Relaxed crystal structures

Li7Ca2CuN4 (Imm2), relaxed in r2SCAN:
{"group": "Imm2", "cell": {"a": 3.664, "b": 3.764, "c": 25.71}, "sites": [["Li", "2a", 0, 0, 0], ["Li", "2a", 0, 0, 0.1347], ["Li", "2a", 0, 0, 0.4634], ["Li", "2a", 0, 0, 0.6676], ["Li", "2b", 0, 0.5, 0.3834], ["Li", "2b", 0, 0.5, 0.7113], ["Li", "2b", 0, 0.5, 0.9198], ["Ca", "2a", 0, 0, 0.5661], ["Ca", "2b", 0, 0.5, 0.8168], ["Cu", "2b", 0, 0.5, 0.2474], ["N", "2a", 0, 0, 0.3812], ["N", "2a", 0, 0, 0.7513], ["N", "2b", 0, 0.5, 0.0012], ["N", "2b", 0, 0.5, 0.6299]]}

Li14N5 (C2), relaxed in r2SCAN:
{"group": "C2", "cell": {"a": 18.38, "b": 6.19, "c": 5.332, "beta": 133.72}, "sites": [["N", "2a", 0, 0.35, 0], ["N", "4c", 0.2052, 0.3399, 0.0004], ["N", "4c", 0.3946, 0.3121, 0.0004], ["Li", "4c", 0.1887, 0.0168, -0.0164], ["Li", "4c", 0.3987, -0.0223, -0.0022], ["Li", "2a", 0, 0.6996, 0], ["Li", "4c", 0.2039, 0.6636, 0.0114], ["Li", "4c", 0.4342, 0.6035, 0.0052], ["Li", "4c", 0.1018, 0.3499, 0.5014], ["Li", "4c", 0.2986, 0.3207, 0.4987], ["Li", "2b", 0, 0.807, 0.5]]}

Li14N5 (R-3m), relaxed in r2SCAN:
{"group": "R-3m", "cell": {"a": 3.48, "c": 46.866}, "sites": [["N", "3a", 0, 0, 0], ["N", "6c", 0, 0, 0.2669], ["N", "6c", 0, 0, 0.1332], ["Li", "6c", 0, 0, 0.3975], ["Li", "6c", 0, 0, 0.4661], ["Li", "6c", 0, 0, 0.0417], ["Li", "6c", 0, 0, 0.3186], ["Li", "6c", 0, 0, 0.2235], ["Li", "6c", 0, 0, 0.0884], ["Li", "6c", 0, 0, 0.1773]]}

Li11N4 (Pm), relaxed in r2SCAN:
{"group": "Pm", "cell": {"a": 6.143, "b": 3.416, "c": 6.34, "beta": 91.82}, "sites": [["N", "1a", 0.3333, 0, 0.25], ["N", "1a", 0.703, 0, 0.7474], ["N", "1b", 0.8203, 0.5, 0.2541], ["N", "1b", 0.1785, 0.5, 0.7125], ["Li", "1a", -0.0036, 0, 0.2142], ["Li", "1a", 0.036, 0, 0.7655], ["Li", "1b", 0.5001, 0.5, 0.285], ["Li", "1b", 0.5119, 0.5, 0.7444], ["Li", "1a", 0.3305, 0, 0.5855], ["Li", "1a", 0.6058, 0, 0.0568], ["Li", "1a", 0.6951, 0, 0.4184], ["Li", "1b", 0.8592, 0.5, 0.5872], ["Li", "1b", 0.8336, 0.5, 0.9356], ["Li", "1b", 0.2444, 0.5, 0.0248], ["Li", "1b", 0.1576, 0.5, 0.3919]]}

Li5N2 (I41/amd), relaxed in r2SCAN:
{"group": "I4_1/amd", "origin": 1, "cell": {"a": 3.688, "c": 22.883}, "sites": [["Li", "4a", 0, 0, 0], ["Li", "8e", 0, 0, 0.5543], ["Li", "8e", 0, 0, 0.0978], ["N", "8e", 0, 0, 0.1881]]}
